Relaxed structures from a DFT study of an adatom of Ti on free-standing monolayer 2H-WSe2

They can include metastable forms and reference structures, such as a clean host or a free molecule. Learned potentials proposed many of the starting structures, and made any amorphous part.

A slab (Se72TiW36, charge +2, net moment 2 μB), relaxed in HSE06:
109
Lattice="19.7233 0 0 -9.8616 17.0809 0 0 0 19" pbc="T T F"
Se 6.574 1.901 7.033
Se 9.862 1.9 7.022
Se 13.15 1.901 7.033
Se -1.648 4.737 7.048
Se 1.648 4.737 7.048
Se 4.933 4.742 7.033
Se 8.219 4.745 7.02
Se 11.505 4.745 7.02
Se 14.79 4.742 7.033
Se -3.289 7.589 7.025
Se 0 7.583 7.031
Se 3.289 7.589 7.025
Se 6.577 7.59 7.022
Se 9.862 7.59 7.02
Se 13.147 7.59 7.022
Se -4.934 10.437 7.025
Se -1.645 10.437 7.021
Se 1.645 10.437 7.021
Se 4.934 10.438 7.025
Se 8.222 10.437 7.033
Se 11.502 10.437 7.033
Se -6.583 13.285 7.048
Se -3.294 13.289 7.031
Se 0 13.287 7.021
Se 3.295 13.29 7.031
Se 6.583 13.285 7.048
Se -4.935 16.14 7.048
Se -1.644 16.135 7.024
Se 1.645 16.135 7.025
Se 4.936 16.14 7.049
Se 0 1.895 7.098
Se 3.291 1.9 7.053
Se 16.433 1.9 7.053
Se 9.862 13.281 7.053
Se -8.221 16.133 7.097
Se 8.221 16.133 7.098
W 3.312 0.021 8.732
W 6.584 0.004 8.698
W 9.862 0.003 8.686
W 13.14 0.004 8.698
W 16.412 0.021 8.733
W 1.674 2.857 8.732
W 4.94 2.852 8.709
W 8.222 2.851 8.688
W 11.501 2.851 8.688
W 14.784 2.852 8.709
W 18.049 2.858 8.732
W 0 5.691 8.706
W 3.296 5.7 8.698
W 6.58 5.695 8.688
W 9.862 5.694 8.684
W 13.143 5.695 8.688
W 16.428 5.7 8.698
W -1.646 8.54 8.687
W 1.646 8.54 8.687
W 4.934 8.539 8.686
W 8.22 8.535 8.688
W 11.504 8.535 8.688
W 14.79 8.539 8.686
W -3.288 11.385 8.687
W 0 11.387 8.683
W 3.289 11.385 8.687
W 6.573 11.377 8.698
W 9.862 11.377 8.709
W 13.15 11.377 8.698
W -4.933 14.235 8.706
W -1.642 14.236 8.687
W 1.643 14.236 8.687
W 4.933 14.235 8.706
W 8.224 14.202 8.732
W 11.499 14.202 8.732
W 0 0 8.76
Se -1.641 10.439 10.348
Se 1.642 10.439 10.348
Se 0 13.283 10.348
Se 3.322 1.917 10.395
Se 6.595 1.903 10.361
Se 9.862 1.9 10.351
Se 13.129 1.903 10.361
Se 16.402 1.918 10.395
Se 0 1.972 10.382
Se 8.224 4.748 10.351
Se 11.5 4.748 10.351
Se -1.66 4.78 10.374
Se 1.66 4.779 10.374
Se 4.946 4.76 10.361
Se 14.778 4.76 10.361
Se -3.291 7.602 10.354
Se 0 7.603 10.354
Se 3.292 7.602 10.354
Se 6.576 7.59 10.351
Se 9.862 7.585 10.351
Se 13.147 7.59 10.351
Se -4.923 10.429 10.354
Se 4.924 10.429 10.354
Se 8.212 10.418 10.361
Se 11.511 10.418 10.361
Se 9.862 13.245 10.395
Se -6.552 13.254 10.374
Se -3.277 13.279 10.354
Se 3.277 13.279 10.354
Se 6.553 13.254 10.374
Se -8.153 16.094 10.381
Se -4.892 16.128 10.373
Se -1.632 16.13 10.354
Se 1.632 16.13 10.354
Se 4.893 16.128 10.374
Se 8.154 16.095 10.383
Ti 0.002 0 11.98

A slab (Se72TiW36, charge +1, net moment 3 μB), relaxed in HSE06:
109
Lattice="19.7233 0 0 -9.8616 17.0809 0 0 0 19" pbc="T T F"
Se 9.862 1.899 6.948
Se 8.219 4.744 6.947
Se 11.505 4.744 6.947
Se -3.288 7.59 6.948
Se 3.288 7.59 6.948
Se 6.576 7.59 6.948
Se 9.862 7.59 6.947
Se 13.148 7.59 6.948
Se -4.932 10.437 6.949
Se -1.644 10.437 6.947
Se 1.644 10.437 6.947
Se 4.932 10.437 6.948
Se 0 13.285 6.947
Se -1.644 16.132 6.948
Se 1.644 16.133 6.948
Se 0 1.894 6.988
Se 3.291 1.9 6.959
Se 6.574 1.899 6.954
Se 13.149 1.9 6.954
Se 16.432 1.9 6.959
Se -1.646 4.741 6.96
Se 1.646 4.741 6.96
Se 4.932 4.743 6.954
Se 14.791 4.743 6.954
Se 0 7.586 6.952
Se 8.22 10.437 6.954
Se 11.503 10.437 6.954
Se -6.578 13.284 6.96
Se -3.291 13.287 6.952
Se 3.291 13.287 6.952
Se 6.578 13.284 6.96
Se 9.862 13.28 6.959
Se -8.221 16.133 6.988
Se -4.932 16.135 6.96
Se 4.932 16.135 6.96
Se 8.221 16.133 6.988
W 0 -0.001 8.646
W 3.301 0.016 8.631
W 6.58 0.001 8.616
W 9.862 0.001 8.61
W 13.143 0.001 8.616
W 16.422 0.016 8.631
W 4.934 2.848 8.622
W 8.22 2.849 8.612
W 11.503 2.849 8.612
W 14.789 2.848 8.622
W 18.059 2.85 8.631
W 1.665 2.85 8.631
W 0 5.691 8.62
W 3.292 5.697 8.616
W 6.577 5.694 8.612
W 9.862 5.693 8.61
W 13.146 5.694 8.612
W 16.432 5.697 8.616
W -4.932 8.539 8.61
W -1.645 8.54 8.611
W 1.645 8.54 8.611
W 4.932 8.539 8.61
W 8.219 8.537 8.612
W 11.504 8.537 8.612
W -3.288 11.386 8.611
W 0 11.387 8.609
W 3.288 11.386 8.611
W 6.573 11.381 8.616
W 9.862 11.383 8.622
W 13.15 11.381 8.616
W -4.933 14.234 8.621
W -1.643 14.234 8.611
W 1.643 14.234 8.611
W 4.932 14.234 8.62
W 8.225 14.214 8.631
W 11.498 14.214 8.631
Se 0 1.941 10.292
Se 3.303 1.906 10.297
Se 6.585 1.899 10.278
Se 9.862 1.898 10.274
Se 13.139 1.899 10.278
Se 16.421 1.906 10.297
Se 8.221 4.746 10.274
Se 11.503 4.746 10.274
Se -1.653 4.761 10.283
Se 1.653 4.761 10.283
Se 4.938 4.752 10.278
Se 14.785 4.752 10.278
Se -3.289 7.596 10.275
Se 0 7.596 10.275
Se 3.289 7.597 10.275
Se 6.575 7.591 10.274
Se 9.862 7.588 10.274
Se 13.148 7.591 10.274
Se -4.927 10.433 10.275
Se -1.643 10.438 10.272
Se 1.643 10.438 10.272
Se 4.927 10.433 10.275
Se 8.215 10.428 10.278
Se 11.508 10.428 10.278
Se -6.565 13.268 10.283
Se -3.283 13.282 10.275
Se 0 13.283 10.272
Se 3.283 13.282 10.275
Se 6.565 13.268 10.283
Se 9.862 13.267 10.297
Se -8.18 16.109 10.292
Se -4.912 16.131 10.283
Se -1.638 16.13 10.275
Se 1.638 16.13 10.275
Se 4.912 16.131 10.283
Se 8.18 16.109 10.292
Ti -0.001 -0.001 12.053

A slab (Se72TiW36, net moment 4 μB), relaxed in HSE06:
109
Lattice="19.7233 0 0 -9.8616 17.0809 0 0 0 19" pbc="T T F"
Se 0 1.88 7.041
Se 3.285 1.895 7.002
Se 6.57 1.898 6.988
Se 9.862 1.897 6.979
Se 13.153 1.898 6.988
Se 16.437 1.895 7
Se -1.644 4.734 6.993
Se 1.644 4.734 6.994
Se 4.931 4.738 6.984
Se 8.217 4.741 6.975
Se 11.506 4.741 6.975
Se 14.793 4.738 6.983
Se -3.287 7.59 6.974
Se 0 7.586 6.978
Se 3.287 7.59 6.975
Se 6.574 7.588 6.972
Se 9.862 7.588 6.971
Se 13.149 7.589 6.971
Se -4.931 10.44 6.973
Se -1.644 10.44 6.974
Se 1.645 10.44 6.974
Se 4.932 10.44 6.974
Se 8.22 10.437 6.976
Se 11.504 10.437 6.976
Se -6.581 13.291 6.989
Se -3.293 13.292 6.982
Se 0.001 13.289 6.978
Se 3.295 13.292 6.983
Se 6.582 13.292 6.991
Se 9.861 13.28 6.982
Se -8.242 16.146 7.043
Se -4.946 16.141 7.003
Se -1.647 16.134 6.982
Se 1.647 16.134 6.982
Se 4.947 16.141 7.003
Se 8.243 16.148 7.045
W 9.862 0.001 8.642
W 8.22 2.848 8.642
W 11.503 2.848 8.642
W -3.292 5.699 8.642
W 3.292 5.699 8.643
W 6.577 5.694 8.638
W 9.862 5.692 8.635
W 13.146 5.694 8.637
W -4.932 8.541 8.633
W -1.644 8.542 8.635
W 1.644 8.542 8.636
W 4.932 8.541 8.634
W 8.218 8.535 8.633
W 11.505 8.535 8.633
W -3.288 11.388 8.637
W 0 11.389 8.635
W 3.288 11.388 8.637
W 6.574 11.381 8.64
W 9.862 11.381 8.643
W 13.15 11.381 8.639
W -1.644 14.235 8.641
W 1.644 14.235 8.642
W 0.003 0.016 8.735
W 3.289 0.019 8.68
W 6.578 0.002 8.65
W 13.146 0.002 8.651
W 16.434 0.022 8.679
W 4.932 2.848 8.656
W 14.791 2.849 8.655
W 1.662 2.851 8.673
W 18.059 2.851 8.67
W 0 5.695 8.651
W -4.934 14.234 8.653
W 4.935 14.235 8.654
W 8.237 14.208 8.658
W 11.488 14.207 8.656
Se 3.303 1.911 10.345
Se 6.583 1.901 10.311
Se 9.862 1.899 10.304
Se 13.14 1.902 10.31
Se 16.42 1.912 10.345
Se 8.221 4.748 10.3
Se 11.503 4.748 10.3
Se -1.655 4.769 10.315
Se 1.654 4.77 10.316
Se 4.938 4.754 10.307
Se 14.785 4.754 10.306
Se -3.29 7.599 10.298
Se 0 7.6 10.301
Se 3.29 7.6 10.299
Se 6.575 7.592 10.297
Se 9.862 7.589 10.296
Se 13.148 7.592 10.297
Se -4.929 10.434 10.298
Se -1.643 10.439 10.297
Se 1.643 10.439 10.297
Se 4.929 10.435 10.299
Se 8.217 10.427 10.3
Se 11.507 10.427 10.299
Se -6.57 13.266 10.31
Se -3.284 13.281 10.304
Se 0 13.283 10.301
Se 3.284 13.281 10.305
Se 6.571 13.267 10.311
Se 9.863 13.257 10.333
Se -4.914 16.129 10.32
Se -1.638 16.13 10.306
Se 1.639 16.13 10.307
Se 4.915 16.131 10.32
Se -0.002 2.009 10.393
Se -8.178 16.087 10.368
Se 8.181 16.091 10.37
Ti 0.011 0.048 12.029

A slab (Se72TiW36, net moment 2 μB), relaxed in HSE06:
109
Lattice="19.7233 0 0 -9.8616 17.0809 0 0 0 19" pbc="T T F"
Se 0 1.889 7.047
Se 3.294 1.903 6.996
Se 6.573 1.902 6.998
Se 9.862 1.9 6.987
Se 13.151 1.901 6.998
Se 16.43 1.904 6.996
Se -1.644 4.739 7.009
Se 1.644 4.739 7.01
Se 4.932 4.744 6.998
Se 8.219 4.746 6.988
Se 11.505 4.746 6.988
Se 14.792 4.744 6.998
Se -3.287 7.594 6.989
Se 0 7.59 6.992
Se 3.287 7.594 6.989
Se 6.575 7.591 6.987
Se 9.862 7.591 6.987
Se 13.149 7.591 6.987
Se -4.93 10.439 6.989
Se -1.643 10.44 6.988
Se 1.644 10.44 6.988
Se 4.931 10.439 6.989
Se 8.22 10.437 6.998
Se 11.504 10.437 6.998
Se -6.579 13.289 7.006
Se -3.29 13.288 6.992
Se 0 13.287 6.988
Se 3.29 13.288 6.992
Se 6.58 13.289 7.007
Se 9.862 13.271 6.993
Se -4.938 16.137 7.008
Se -1.644 16.133 6.99
Se 1.644 16.133 6.99
Se 4.939 16.137 7.008
Se -8.236 16.14 7.059
Se 8.236 16.14 7.059
W 9.862 0.004 8.65
W 9.862 5.695 8.649
W -4.932 8.54 8.649
W 4.933 8.54 8.65
W 0 11.39 8.649
W 0.001 0.024 8.732
W 3.31 0.039 8.678
W 6.582 0.001 8.656
W 13.142 0.001 8.656
W 16.414 0.039 8.678
W 1.684 2.846 8.678
W 4.929 2.848 8.665
W 14.795 2.848 8.665
W 18.04 2.847 8.678
W 8.225 2.851 8.652
W 11.499 2.851 8.652
W -3.291 5.704 8.656
W 0 5.702 8.664
W 3.292 5.704 8.656
W 6.58 5.698 8.651
W 13.144 5.698 8.651
W -1.642 8.543 8.651
W 1.643 8.543 8.651
W 8.218 8.533 8.651
W 11.506 8.533 8.651
W -6.568 11.382 8.656
W -3.285 11.389 8.651
W 3.286 11.388 8.651
W 6.569 11.382 8.656
W 9.862 11.387 8.664
W -4.926 14.232 8.664
W -1.642 14.233 8.651
W 1.643 14.233 8.651
W 4.927 14.232 8.664
W 8.242 14.186 8.677
W 11.482 14.186 8.677
Se 6.587 1.902 10.315
Se 9.862 1.899 10.314
Se 13.137 1.902 10.315
Se 8.221 4.747 10.312
Se 11.502 4.747 10.312
Se -1.655 4.767 10.322
Se 1.656 4.766 10.321
Se 4.939 4.756 10.316
Se 14.785 4.756 10.316
Se -3.289 7.601 10.313
Se 0 7.603 10.317
Se 3.289 7.601 10.314
Se 6.574 7.592 10.313
Se 9.862 7.588 10.312
Se 13.149 7.592 10.313
Se -4.925 10.434 10.313
Se -1.642 10.441 10.311
Se 1.642 10.441 10.311
Se 4.926 10.434 10.313
Se 8.213 10.425 10.315
Se 11.511 10.425 10.315
Se -6.562 13.266 10.323
Se -3.278 13.281 10.316
Se 0 13.285 10.311
Se 3.279 13.281 10.316
Se 6.563 13.266 10.323
Se -8.158 16.094 10.346
Se -4.909 16.133 10.323
Se -1.637 16.131 10.313
Se 1.637 16.131 10.313
Se 4.91 16.133 10.323
Se 8.158 16.094 10.346
Se 3.311 1.913 10.355
Se 16.413 1.913 10.355
Se 0 1.983 10.361
Se 9.862 13.252 10.356
Ti 0.001 0.002 12.013

A slab (Se72TiW36, charge -1, net moment 5 μB), relaxed in r2SCAN+rVV10:
109
Lattice="19.7951 0 0 -9.8975 17.143 0 0 0 19" pbc="T T F"
Se 3.3 1.905 7.043
Se 6.594 1.905 7.042
Se 9.898 1.904 7.037
Se 13.201 1.905 7.042
Se 16.496 1.905 7.044
Se 4.947 4.758 7.042
Se 8.247 4.761 7.035
Se 11.548 4.761 7.035
Se 14.849 4.758 7.042
Se -3.297 7.619 7.039
Se 0.001 7.612 7.045
Se 3.298 7.619 7.039
Se 6.598 7.62 7.036
Se 9.898 7.62 7.035
Se 13.198 7.619 7.036
Se -4.948 10.478 7.039
Se -1.649 10.476 7.04
Se 1.65 10.477 7.04
Se 4.949 10.478 7.039
Se 8.251 10.48 7.042
Se 11.545 10.48 7.042
Se -3.305 13.337 7.045
Se 0.001 13.333 7.04
Se 3.306 13.337 7.045
Se 9.898 13.333 7.045
Se -1.651 16.189 7.039
Se 1.651 16.189 7.039
Se 0.001 1.884 7.092
Se -1.648 4.751 7.051
Se 1.649 4.751 7.051
Se -6.606 13.34 7.051
Se 6.608 13.34 7.051
Se -8.266 16.201 7.093
Se -4.959 16.195 7.051
Se 4.959 16.195 7.052
Se 8.266 16.201 7.092
W 3.308 0.024 8.723
W 6.603 -0.001 8.707
W 9.898 -0.001 8.702
W 13.193 -0.001 8.707
W 16.488 0.023 8.723
W 1.675 2.853 8.722
W 4.947 2.856 8.712
W 8.25 2.859 8.701
W 11.545 2.858 8.701
W 14.849 2.856 8.712
W 18.122 2.853 8.723
W -3.3 5.718 8.706
W 0 5.71 8.715
W 3.301 5.718 8.706
W 6.601 5.716 8.701
W 9.898 5.714 8.699
W 13.195 5.716 8.701
W -4.948 8.572 8.702
W -1.648 8.573 8.705
W 1.65 8.573 8.705
W 4.949 8.572 8.702
W 8.248 8.569 8.702
W 11.548 8.569 8.701
W -6.595 11.425 8.706
W -3.297 11.428 8.705
W 0 11.429 8.705
W 3.298 11.429 8.705
W 6.596 11.425 8.707
W 9.898 11.43 8.712
W -4.952 14.287 8.715
W -1.648 14.285 8.705
W 1.649 14.285 8.705
W 4.953 14.288 8.716
W 8.263 14.268 8.723
W 11.533 14.267 8.723
W 0 0.001 8.774
Se 3.311 1.912 10.406
Se 6.604 1.907 10.371
Se 9.898 1.905 10.366
Se 13.192 1.907 10.371
Se 16.485 1.911 10.406
Se -1.658 4.771 10.38
Se 1.659 4.771 10.379
Se 4.953 4.766 10.37
Se 8.25 4.763 10.365
Se 11.546 4.763 10.365
Se 14.842 4.766 10.37
Se -3.299 7.623 10.37
Se 0.001 7.621 10.372
Se 3.301 7.623 10.37
Se 6.599 7.619 10.367
Se 9.898 7.617 10.365
Se 13.197 7.619 10.366
Se -4.945 10.473 10.37
Se -1.648 10.477 10.371
Se 1.649 10.477 10.371
Se 4.946 10.473 10.37
Se 8.248 10.47 10.371
Se 11.549 10.47 10.371
Se -6.594 13.32 10.38
Se -3.297 13.333 10.372
Se 0 13.333 10.37
Se 3.298 13.333 10.372
Se 6.595 13.321 10.38
Se 9.898 13.32 10.405
Se -4.936 16.194 10.379
Se -1.646 16.19 10.37
Se 1.646 16.19 10.37
Se 4.936 16.194 10.38
Se 0.001 1.988 10.475
Se -8.177 16.15 10.473
Se 8.179 16.15 10.472
Ti 0.002 0.002 11.965

A slab (Se72TiW36, charge -1, net moment 3 μB), relaxed in r2SCAN+rVV10:
109
Lattice="19.7951 0 0 -9.8975 17.143 0 0 0 19" pbc="T T F"
Se 3.304 1.907 6.949
Se 9.899 1.906 6.944
Se 16.495 1.907 6.949
Se 8.25 4.762 6.947
Se 11.549 4.763 6.946
Se 0.002 7.615 6.95
Se 6.6 7.619 6.944
Se 9.899 7.619 6.947
Se 13.198 7.62 6.944
Se -1.648 10.477 6.95
Se 1.652 10.477 6.95
Se -3.302 13.337 6.95
Se 3.305 13.337 6.95
Se 9.9 13.331 6.949
Se 0.002 1.885 7
Se 6.599 1.908 6.956
Se 13.2 1.908 6.956
Se -1.647 4.751 6.967
Se 1.65 4.752 6.966
Se 4.952 4.76 6.955
Se 14.846 4.76 6.956
Se -3.296 7.62 6.951
Se 3.299 7.619 6.951
Se -4.946 10.478 6.951
Se 4.95 10.478 6.951
Se 8.253 10.476 6.955
Se 11.546 10.477 6.956
Se -6.606 13.34 6.967
Se 0.002 13.335 6.95
Se 6.609 13.34 6.967
Se -8.263 16.201 7.001
Se -4.957 16.196 6.967
Se -1.649 16.19 6.951
Se 1.652 16.19 6.951
Se 4.961 16.196 6.967
Se 8.266 16.2 7
W 3.306 0.035 8.633
W 6.605 0.003 8.616
W 9.899 0.007 8.612
W 13.193 0.003 8.616
W 16.493 0.035 8.634
W 1.684 2.845 8.633
W 18.116 2.845 8.634
W 4.944 2.854 8.621
W 8.258 2.86 8.612
W 11.54 2.86 8.612
W 14.854 2.854 8.621
W -3.302 5.719 8.616
W 0.002 5.72 8.624
W 3.305 5.718 8.616
W 6.606 5.721 8.612
W 9.899 5.715 8.61
W 13.193 5.721 8.612
W -1.642 8.572 8.614
W 1.646 8.572 8.613
W 4.956 8.569 8.611
W 8.247 8.564 8.612
W 11.552 8.564 8.612
W 14.842 8.569 8.612
W -6.596 11.423 8.617
W -3.295 11.434 8.614
W 0.002 11.429 8.612
W 3.298 11.434 8.613
W 6.599 11.423 8.616
W 9.899 11.437 8.621
W -4.942 14.284 8.624
W -1.651 14.282 8.614
W 1.655 14.282 8.614
W 4.945 14.283 8.624
W 8.277 14.265 8.634
W 11.522 14.265 8.634
W 0 0 8.686
Se 3.317 1.915 10.317
Se 6.608 1.91 10.277
Se 9.899 1.906 10.279
Se 13.19 1.91 10.277
Se 16.482 1.915 10.318
Se 0.002 1.959 10.33
Se -1.656 4.772 10.283
Se 1.66 4.772 10.282
Se 4.958 4.767 10.277
Se 8.252 4.764 10.275
Se 11.547 4.764 10.275
Se 14.84 4.767 10.277
Se -3.298 7.624 10.275
Se 0.002 7.625 10.283
Se 3.302 7.624 10.275
Se 6.601 7.619 10.279
Se 9.899 7.617 10.275
Se 13.198 7.619 10.279
Se -4.944 10.474 10.276
Se -1.647 10.477 10.276
Se 1.651 10.477 10.276
Se 4.947 10.474 10.275
Se 8.249 10.467 10.277
Se 11.549 10.467 10.277
Se -6.592 13.322 10.283
Se -3.293 13.332 10.283
Se 0.002 13.333 10.276
Se 3.297 13.332 10.283
Se 6.596 13.321 10.283
Se 9.899 13.316 10.318
Se -8.201 16.165 10.329
Se -4.934 16.194 10.283
Se -1.644 16.19 10.275
Se 1.647 16.19 10.275
Se 4.938 16.194 10.282
Se 8.203 16.164 10.33
Ti 0 0.001 12.056

A slab (Se72TiW36, charge -1, net moment 1 μB), relaxed in r2SCAN+rVV10:
109
Lattice="19.7951 0 0 -9.8975 17.143 0 0 0 19" pbc="T T F"
Se 8.248 4.758 7.243
Se 6.595 7.622 7.243
Se 9.902 7.622 7.243
Se 3.291 1.898 7.294
Se 6.595 1.896 7.262
Se 9.902 1.896 7.262
Se 13.206 1.898 7.293
Se 1.64 4.758 7.294
Se 4.945 4.76 7.251
Se 11.552 4.76 7.25
Se 14.857 4.758 7.294
Se -3.29 7.603 7.282
Se -0.008 7.603 7.282
Se 3.29 7.62 7.262
Se 13.207 7.62 7.262
Se -4.945 10.478 7.271
Se -1.649 10.471 7.278
Se 1.647 10.478 7.271
Se 4.944 10.485 7.262
Se 8.248 10.482 7.251
Se 11.553 10.485 7.262
Se -6.608 13.349 7.282
Se -3.304 13.337 7.278
Se 0.005 13.337 7.278
Se 3.309 13.349 7.281
Se 6.597 13.345 7.294
Se 9.899 13.345 7.294
Se -4.967 16.192 7.282
Se -1.649 16.188 7.271
Se 1.668 16.192 7.281
Se 0.009 1.91 7.356
Se 16.487 1.911 7.353
Se -1.649 4.679 7.382
Se -8.319 16.233 7.382
Se 5.022 16.233 7.381
Se 8.248 16.179 7.353
W 4.96 2.866 8.931
W 8.248 2.858 8.915
W 11.537 2.866 8.931
W 3.312 5.719 8.931
W 6.602 5.717 8.907
W 9.895 5.716 8.907
W 13.184 5.719 8.931
W -4.942 8.573 8.936
W -1.649 8.568 8.948
W 1.644 8.573 8.936
W 4.949 8.572 8.915
W 8.248 8.568 8.907
W 11.547 8.572 8.915
W -6.594 11.434 8.936
W -3.299 11.429 8.938
W 0 11.429 8.938
W 3.295 11.434 8.936
W 6.601 11.416 8.931
W 9.895 11.416 8.931
W -4.951 14.288 8.948
W -1.649 14.286 8.938
W 1.653 14.288 8.948
W -3.301 17.137 8.936
W 0.002 17.137 8.936
W 3.321 0.013 8.971
W 13.176 0.013 8.971
W 16.616 0.069 9.04
W 19.676 0.067 9.041
W 18.144 2.721 9.041
W 1.696 2.883 8.984
W 14.802 2.882 8.985
W 0.022 5.726 8.971
W 16.476 5.726 8.971
W 8.248 14.235 8.985
W 4.949 14.262 8.971
W 11.547 14.263 8.971
Se 3.361 1.914 10.63
Se 6.613 1.91 10.589
Se 9.884 1.91 10.589
Se 13.135 1.913 10.629
Se -1.649 4.742 10.616
Se 1.688 4.81 10.629
Se 4.971 4.775 10.59
Se 8.248 4.767 10.572
Se 11.526 4.774 10.59
Se 14.809 4.81 10.629
Se -3.301 7.635 10.623
Se 0.003 7.635 10.623
Se 3.311 7.629 10.589
Se 6.603 7.617 10.573
Se 9.894 7.617 10.572
Se 13.186 7.629 10.589
Se -4.949 10.476 10.601
Se -1.649 10.48 10.604
Se 1.65 10.476 10.601
Se 4.946 10.462 10.589
Se 8.248 10.452 10.59
Se 11.55 10.462 10.589
Se -6.586 13.324 10.623
Se -3.296 13.332 10.604
Se -0.002 13.332 10.604
Se 3.287 13.324 10.623
Se 6.575 13.277 10.629
Se 9.921 13.277 10.629
Se -8.265 16.201 10.616
Se -4.933 16.185 10.623
Se -1.649 16.191 10.601
Se 1.635 16.185 10.623
Se 4.967 16.202 10.615
Se 0.217 2.03 10.872
Se 16.28 2.03 10.872
Se 8.248 15.942 10.871
Ti 18.146 0.953 11.757

A slab (Se72TiW36, charge -1, net moment 5 μB), relaxed in HSE06:
109
Lattice="19.7233 0 0 -9.8616 17.0809 0 0 0 19" pbc="T T F"
Se 6.57 1.899 7.048
Se 9.862 1.897 7.041
Se 13.154 1.899 7.048
Se 4.929 4.74 7.048
Se 8.217 4.744 7.039
Se 11.506 4.744 7.039
Se 14.794 4.74 7.048
Se -3.286 7.59 7.043
Se 0 7.583 7.048
Se 3.286 7.59 7.043
Se 6.574 7.592 7.04
Se 9.862 7.592 7.039
Se 13.15 7.592 7.041
Se -4.931 10.44 7.043
Se -1.644 10.438 7.043
Se 1.644 10.438 7.043
Se 4.931 10.44 7.043
Se 8.221 10.442 7.048
Se 11.502 10.442 7.048
Se -3.294 13.29 7.048
Se 0 13.286 7.043
Se 3.295 13.29 7.049
Se -1.645 16.131 7.043
Se 1.646 16.131 7.043
Se 0.001 1.875 7.103
Se 3.288 1.898 7.051
Se 16.436 1.898 7.052
Se -1.643 4.729 7.06
Se 1.643 4.729 7.06
Se -6.587 13.294 7.059
Se 6.587 13.294 7.06
Se 9.862 13.284 7.051
Se -8.239 16.144 7.104
Se -4.945 16.139 7.06
Se 4.945 16.139 7.06
Se 8.239 16.144 7.104
W 3.296 0.031 8.729
W 6.579 0 8.708
W 9.862 -0.001 8.702
W 13.144 0 8.708
W 16.427 0.03 8.729
W 1.675 2.84 8.728
W 4.929 2.846 8.715
W 8.221 2.849 8.702
W 11.503 2.848 8.702
W 14.795 2.846 8.715
W 18.049 2.84 8.729
W -3.29 5.698 8.708
W 0 5.69 8.718
W 3.29 5.698 8.708
W 6.578 5.695 8.702
W 9.862 5.694 8.7
W 13.146 5.695 8.702
W -4.93 8.541 8.702
W -1.643 8.541 8.705
W 1.643 8.541 8.705
W 4.931 8.541 8.702
W 8.218 8.537 8.702
W 11.505 8.537 8.702
W -6.572 11.383 8.708
W -3.286 11.388 8.705
W 0 11.387 8.704
W 3.287 11.388 8.705
W 6.572 11.383 8.708
W 9.862 11.389 8.715
W -4.934 14.236 8.718
W -1.643 14.233 8.705
W 1.643 14.234 8.705
W 4.934 14.236 8.718
W 8.24 14.21 8.729
W 11.484 14.21 8.728
W 0 0.002 8.789
Se 3.302 1.907 10.411
Se 6.582 1.9 10.368
Se 9.862 1.898 10.363
Se 13.142 1.9 10.369
Se 16.421 1.906 10.411
Se 8.22 4.746 10.363
Se 11.504 4.746 10.362
Se -1.654 4.755 10.377
Se 1.654 4.755 10.377
Se 4.937 4.75 10.369
Se 14.787 4.75 10.369
Se -3.288 7.596 10.367
Se 0 7.595 10.369
Se 3.288 7.596 10.367
Se 6.575 7.591 10.363
Se 9.862 7.589 10.362
Se 13.149 7.591 10.363
Se -4.928 10.435 10.367
Se -1.643 10.439 10.366
Se 1.643 10.439 10.366
Se 4.928 10.435 10.367
Se 8.217 10.43 10.369
Se 11.507 10.431 10.368
Se -6.571 13.271 10.378
Se -3.285 13.284 10.369
Se 0 13.285 10.366
Se 3.285 13.284 10.369
Se 6.571 13.271 10.377
Se 9.862 13.267 10.411
Se -4.918 16.136 10.377
Se -1.639 16.131 10.367
Se 1.639 16.131 10.367
Se 4.918 16.136 10.377
Se 0 1.995 10.485
Se -8.135 16.084 10.482
Se 8.137 16.084 10.482
Ti 0.002 0.001 11.961
